Relaxed surfaces of Li2MgCl4 (P4122)

Miller indices refer to the conventional cell with roughly a = 7.3 Å, c = 10.3 Å. A slab's termination, or an adsorbate's site, needn't be the most stable one. Unless it was free, the lattice is the bulk crystal's, which may come from another functional.

A (110) slab (32 Cl, 16 Li and 8 Mg atoms), relaxed in r2SCAN+rVV10:
56
Lattice="10.3309 0 0 0 10.3627 0 0 0 24.6827" pbc="T T F"
Cl 0.233 0.946 8.212
Cl 2.448 3.609 8.298
Cl 5.274 6.616 8.311
Cl 7.717 8.971 8.313
Cl 5.06 1.065 8.429
Cl 7.924 3.954 8.526
Cl 0.008 6.455 8.52
Li 0.422 8.791 8.458
Cl 2.785 9.087 8.456
Li 0.028 3.901 8.554
Li 7.712 6.409 8.553
Mg 2.617 1.245 8.697
Mg 5.32 8.983 8.728
Li 3.851 5.139 9.503
Li 8.872 0.142 9.677
Mg 7.739 3.87 10.928
Cl 0.064 8.967 10.932
Li 5.199 1.276 11.003
Cl 10.277 3.969 11.025
Cl 7.873 6.382 11.029
Mg 0.048 6.485 10.997
Cl 2.699 1.18 11.087
Cl 7.659 1.43 11.12
Cl 5.239 3.853 11.135
Cl 2.529 6.475 11.149
Li 2.648 9.038 11.123
Cl 5.15 9.124 11.11
Li 1.354 2.612 12.316
Li 6.52 7.751 12.367
Cl 7.694 3.888 13.534
Cl 0.074 6.51 13.548
Cl 10.316 1.238 13.572
Li 7.814 1.324 13.559
Cl 2.493 8.933 13.562
Cl 7.864 9.183 13.596
Mg 5.213 3.877 13.686
Cl 2.708 3.981 13.653
Cl 5.111 6.394 13.658
Li 0.033 9.087 13.679
Cl 5.229 1.396 13.75
Mg 2.573 6.493 13.754
Li 3.707 10.22 15.006
Li 9.017 5.224 15.179
Mg 0.155 1.379 15.955
Mg 7.782 9.118 15.986
Li 2.546 3.954 16.13
Li 5.193 6.462 16.129
Cl 7.95 1.276 16.227
Li 5.587 1.571 16.225
Cl 5.174 3.907 16.163
Cl 2.759 6.409 16.157
Cl 10.225 9.297 16.254
Cl 2.552 1.392 16.37
Cl 0.109 3.746 16.371
Cl 7.614 6.753 16.385
Cl 5.398 9.417 16.471

A (110) slab (32 Cl, 16 Li and 8 Mg atoms), relaxed in r2SCAN+rVV10 with the first 28 atoms held:
56
Lattice="10.3309 0 0 0 10.3627 0 0 0 23.4907" pbc="T T F"
Li 3.874 5.181 9.742
Li 9.04 0 9.759
Cl 2.629 1.253 10.956
Mg 7.748 3.839 10.999
Cl 10.248 3.989 11
Cl 7.831 6.373 11
Mg 0 6.524 10.999
Cl 5.12 9.11 10.956
Li 5.165 1.222 11.119
Cl 7.702 1.385 11.089
Cl 5.248 3.84 11.149
Cl 2.5 6.523 11.149
Cl 0.046 8.978 11.089
Li 2.583 9.141 11.119
Li 1.291 2.582 12.341
Li 6.457 7.781 12.341
Cl 7.666 3.84 13.533
Cl 0.083 6.523 13.533
Li 7.748 1.222 13.563
Cl 5.211 1.385 13.594
Cl 2.537 8.978 13.594
Li 0 9.141 13.563
Cl 10.285 1.253 13.726
Mg 5.165 3.839 13.684
Cl 2.665 3.989 13.683
Cl 5.083 6.373 13.683
Mg 2.583 6.524 13.684
Cl 7.794 9.11 13.726
Cl 0.147 0.942 8.162
Cl 4.973 1.171 8.239
Cl 2.421 3.72 8.215
Cl 5.327 6.643 8.215
Cl 2.775 9.192 8.239
Cl 7.601 9.42 8.162
Li 7.227 1.578 8.512
Cl 7.91 3.82 8.474
Cl 10.169 6.543 8.474
Li 0.521 8.785 8.512
Mg 2.513 1.371 8.636
Li 0.102 4.036 8.635
Li 7.646 6.327 8.635
Mg 5.236 8.992 8.636
Li 3.874 0 15.322
Li 9.04 5.181 15.415
Cl 5.12 3.964 16.074
Cl 2.628 6.399 16.074
Cl 7.878 1.169 16.248
Mg 0.015 1.295 16.168
Mg 7.733 9.067 16.168
Cl 10.201 9.193 16.248
Li 2.615 3.896 16.254
Li 5.133 6.467 16.254
Cl 2.412 1.372 16.457
Cl 0.076 3.697 16.47
Cl 7.672 6.666 16.47
Cl 5.337 8.991 16.457

A (001) slab (32 Cl, 16 Li and 8 Mg atoms), relaxed in r2SCAN+rVV10 with the first 26 atoms held:
56
Lattice="7.3276 0 0 0 14.6551 0 0 0 24.6509" pbc="T T F"
Cl 1.865 0.094 10.988
Li 0 1.728 11.034
Mg 3.664 1.766 11.034
Cl 1.872 3.558 10.951
Cl 1.865 7.421 10.988
Li 0 9.056 11.034
Mg 3.664 9.093 11.034
Cl 1.872 10.885 10.951
Cl 5.462 0.094 11.08
Cl 5.456 3.558 11.117
Cl 5.462 7.421 11.08
Cl 5.456 10.885 11.117
Li 1.826 5.502 12.325
Li 1.826 12.829 12.325
Cl 3.77 1.872 13.534
Cl 3.77 9.2 13.534
Li 5.599 0 13.617
Cl 7.234 1.865 13.571
Mg 5.562 3.664 13.617
Li 5.599 7.328 13.617
Cl 7.234 9.193 13.571
Mg 5.562 10.991 13.617
Cl 3.77 5.456 13.699
Cl 7.234 5.462 13.663
Cl 3.77 12.783 13.699
Cl 7.234 12.79 13.663
Cl 3.581 12.787 8.146
Cl 3.377 5.39 8.172
Cl 0.015 5.345 8.286
Cl 0.182 9.34 8.348
Cl 0.056 12.777 8.251
Cl 0.163 1.745 8.383
Cl 3.587 1.811 8.522
Cl 3.659 9.347 8.508
Mg 1.733 3.664 8.556
Li 1.633 7.091 8.598
Mg 1.865 11.089 8.571
Li 1.863 14.605 8.586
Li 5.593 10.996 8.653
Li 5.636 14.579 8.706
Li 5.336 5.498 9.548
Li 1.679 1.937 14.997
Li 1.825 9.233 15.157
Cl 5.516 3.68 16.128
Mg 3.662 5.553 16.1
Li 0.008 5.726 16.069
Cl 5.455 11.135 16.13
Li 0.018 12.729 16.078
Mg 3.686 12.838 16.094
Cl 5.443 7.102 16.295
Cl 5.503 14.53 16.301
Cl 2.136 0.084 16.406
Cl 1.876 7.141 16.375
Li 4.04 1.77 16.539
Cl 2.179 3.658 16.542
Cl 1.894 11.28 16.485

A (210) slab (64 Cl, 32 Li and 16 Mg atoms), relaxed in r2SCAN+rVV10:
112
Lattice="10.3309 0 0 0 16.3849 0 0 0 27.5712" pbc="T T F"
Cl 5.075 4.33 7.035
Cl 5.23 12.408 7.046
Cl 7.442 6.966 7.747
Li 3.101 12.704 7.696
Cl 2.8 14.913 7.86
Cl 2.723 6.704 8.131
Li 5.251 14.596 8.072
Cl 7.7 14.999 8.065
Mg 5.218 6.376 8.196
Li 6.244 10.753 8.185
Li 4.156 2.762 8.282
Cl 0.145 9.15 8.714
Cl 10.222 1.044 8.759
Cl 4.934 8.969 8.929
Cl 5.308 0.832 8.975
Mg 7.804 0.751 9.069
Mg 2.472 8.887 9.162
Li 8.935 7.444 9.414
Cl 7.83 3.185 9.477
Cl 2.499 11.373 9.526
Li 1.337 15.556 9.498
Cl 7.834 11.455 9.742
Cl 2.394 3.26 9.776
Li 10.33 11.313 9.785
Mg 10.229 3.22 9.874
Li 7.797 13.876 10.24
Cl 10.287 5.582 10.376
Li 2.525 5.765 10.477
Cl 5.099 5.755 10.538
Cl 10.327 13.811 10.498
Cl 5.231 14.02 10.494
Li 6.519 4.063 11.285
Li 3.855 12.285 11.286
Mg 5.116 16.32 11.343
Cl 2.631 0.089 11.38
Cl 2.61 8.112 11.414
Li 5.201 8.107 11.369
Cl 7.714 8.269 11.376
Cl 7.656 16.349 11.358
Cl 5.068 2.349 12.14
Mg 7.73 10.609 12.07
Cl 0.045 2.491 12.179
Mg 2.58 2.463 12.211
Cl 5.237 10.585 12.243
Cl 10.252 10.741 12.165
Cl 2.46 4.826 12.837
Cl 7.849 13.014 12.829
Li 10.301 5.065 12.87
Mg 0.007 13.171 12.885
Li 9.006 0.784 13.123
Cl 7.802 4.919 13.051
Li 1.267 9.014 13.081
Cl 2.499 13.095 13.069
Li 7.739 7.339 13.664
Cl 5.07 15.637 13.705
Cl 5.243 7.493 13.793
Cl 0.078 15.446 13.778
Cl 10.235 7.302 13.866
Li 2.574 15.599 13.907
Li 3.84 5.77 14.448
Cl 2.637 1.635 14.52
Cl 7.664 9.843 14.502
Li 6.432 13.925 14.49
Li 5.136 1.489 14.701
Cl 7.625 1.728 14.734
Mg 5.173 9.768 14.686
Cl 2.684 9.925 14.743
Cl 0.072 12.354 15.329
Cl 5.211 4.063 15.392
Mg 7.745 4.091 15.36
Cl 10.233 4.205 15.431
Cl 5.087 12.198 15.406
Mg 2.565 12.33 15.501
Cl 7.797 6.465 16.191
Cl 2.49 6.59 16.213
Mg 10.281 6.619 16.228
Cl 2.549 14.67 16.195
Li 0.035 14.832 16.202
Cl 7.775 14.827 16.157
Li 1.353 2.491 16.287
Li 9.02 10.654 16.285
Cl 10.264 0.799 17.033
Li 7.691 0.789 17.094
Cl 0.066 8.919 17.077
Cl 5.161 9.128 17.073
Cl 5.122 0.972 17.195
Li 2.631 9.063 17.331
Mg 5.063 3.334 17.697
Cl 7.559 3.294 17.795
Cl 2.669 11.484 17.829
Li 5.164 11.626 17.786
Cl 7.664 11.566 18.046
Cl 2.665 3.369 18.094
Li 6.502 7.383 18.073
Li 3.77 15.494 18.158
Mg 7.638 14.052 18.409
Mg 2.639 5.803 18.503
Cl 0.143 5.722 18.596
Cl 10.099 13.97 18.642
Cl 5.057 5.51 18.812
Cl 5.311 13.789 18.857
Li 9.322 3.792 19.289
Mg 0.052 0.178 19.375
Li 1.078 12.185 19.387
Cl 7.889 16.235 19.44
Cl 2.535 7.94 19.507
Li 0.086 8.343 19.499
Cl 7.965 8.026 19.711
Cl 2.277 15.972 19.824
Li 8.267 10.235 19.875
Cl 10.241 2.224 20.537
Cl 0.064 10.531 20.525

A (102) slab (48 Cl, 24 Li and 12 Mg atoms), relaxed in r2SCAN+rVV10 with the first 36 atoms held:
84
Lattice="7.3276 0 0 0 17.9304 0 0 0 26.9987" pbc="T T F"
Cl 5.456 1.509 11.26
Cl 1.872 1.604 11.395
Li 1.728 5.952 11.388
Cl 1.872 10.301 11.382
Li 1.826 12.681 11.385
Li 5.599 14.917 11.388
Li 1.826 17.154 11.392
Cl 5.456 10.396 11.517
Cl 0.094 4.401 12.426
Cl 3.558 4.375 12.399
Li 0 8.853 12.504
Mg 3.664 8.883 12.482
Cl 3.77 13.435 12.535
Cl 7.234 13.419 12.501
Cl 1.865 7.49 13.408
Li 5.502 0.712 13.503
Mg 1.766 2.958 13.499
Li 5.502 5.204 13.496
Cl 5.462 7.543 13.483
Mg 5.562 11.923 13.499
Cl 5.462 16.303 13.516
Cl 1.865 16.356 13.591
Cl 3.77 10.411 14.464
Cl 7.234 10.426 14.498
Li 0 14.993 14.495
Mg 3.664 14.962 14.517
Cl 0.094 1.514 14.573
Cl 3.558 1.541 14.599
Cl 5.456 13.45 15.482
Cl 1.872 4.312 15.604
Li 1.826 6.692 15.607
Li 5.599 8.928 15.61
Li 1.826 11.165 15.614
Cl 1.872 13.545 15.617
Li 1.728 17.894 15.61
Cl 5.456 4.407 15.739
Cl 1.91 15.971 7.03
Cl 5.451 16.326 7.31
Li 1.833 0.293 7.639
Li 1.786 11.617 7.725
Cl 3.481 10.11 8.025
Cl 0.051 10.195 8.101
Cl 7.294 1.399 8.221
Cl 3.725 1.39 8.315
Li 7.322 15.086 8.309
Mg 3.682 15.038 8.368
Cl 5.423 13.422 9.021
Cl 1.885 13.422 9.113
Mg 5.586 0.06 9.217
Cl 5.473 4.311 9.238
Li 5.393 11.041 9.175
Cl 1.895 4.473 9.381
Mg 1.769 9.002 9.353
Li 5.501 6.467 9.669
Li 0.067 3.08 10.057
Mg 3.642 3.035 10.201
Cl 0.119 7.519 10.311
Cl 3.792 16.376 10.343
Cl 7.233 16.387 10.291
Cl 3.544 7.55 10.356
Cl 3.524 16.388 16.547
Li 0.086 2.768 16.665
Mg 3.628 2.84 16.673
Cl 3.765 7.413 16.67
Cl 7.265 7.431 16.708
Cl 0.177 16.346 16.734
Li 5.477 16.956 17.593
Cl 1.879 1.549 17.666
Mg 5.563 6.006 17.725
Cl 5.465 1.49 17.766
Cl 1.899 10.437 17.809
Cl 5.442 10.392 17.813
Mg 1.733 14.647 17.773
Li 5.384 12.897 17.962
Li 0.074 9.05 18.617
Mg 3.629 8.962 18.589
Cl 3.774 4.439 18.729
Cl 7.244 4.5 18.804
Cl 7.319 13.654 18.952
Cl 3.63 14.035 18.988
Li 1.839 5.737 19.218
Li 5.564 3.063 19.412
Cl 5.411 7.544 19.633
Cl 1.9 7.87 19.923

A (001) slab (32 Cl, 16 Li and 8 Mg atoms), relaxed in r2SCAN+rVV10:
56
Lattice="7.3276 0 0 0 14.6551 0 0 0 24.8161" pbc="T T F"
Cl 5.477 11.262 6.961
Cl 5.473 14.574 7.124
Cl 1.926 14.496 7.246
Cl 1.959 11.123 7.318
Li 0.019 12.93 7.343
Mg 3.72 12.895 7.407
Li 5.489 1.541 8.689
Li 5.537 9.775 8.67
Cl 3.416 5.416 9.628
Li 1.752 0.008 9.685
Cl 0.023 5.414 9.718
Mg 1.809 10.952 9.741
Cl 0.144 1.909 9.838
Cl 0.146 9.118 9.776
Cl 0.123 12.763 9.811
Cl 3.522 1.931 9.934
Cl 3.586 9.131 9.85
Cl 3.602 12.774 9.857
Li 1.701 7.137 9.964
Mg 1.731 3.767 10.06
Li 5.361 5.464 11.019
Li 5.562 12.848 11.121
Li 7.321 9.022 12.347
Cl 1.901 10.847 12.286
Cl 5.505 10.838 12.345
Cl 1.872 0.065 12.382
Cl 5.483 0.092 12.432
Cl 1.845 7.419 12.384
Cl 5.456 7.393 12.434
Mg 3.676 9.061 12.36
Li 0.007 1.694 12.469
Mg 3.652 1.733 12.456
Cl 1.823 3.51 12.471
Cl 5.426 3.519 12.53
Li 1.765 5.521 13.695
Li 1.967 12.791 13.797
Mg 5.596 11.095 14.756
Cl 3.806 9.258 14.882
Li 5.627 14.465 14.852
Cl 3.741 1.804 14.966
Cl 7.181 1.791 15.04
Cl 3.725 5.447 14.959
Cl 7.204 5.435 15.006
Cl 7.184 9.237 14.978
Mg 5.518 3.625 15.075
Li 5.575 7.336 15.131
Cl 7.305 12.742 15.098
Cl 3.911 12.744 15.188
Li 1.791 2.447 16.146
Li 1.839 8.868 16.127
Mg 3.608 5.567 17.409
Cl 5.369 3.795 17.498
Li 7.308 5.602 17.474
Cl 5.401 7.168 17.57
Cl 1.855 7.247 17.692
Cl 1.851 3.934 17.855
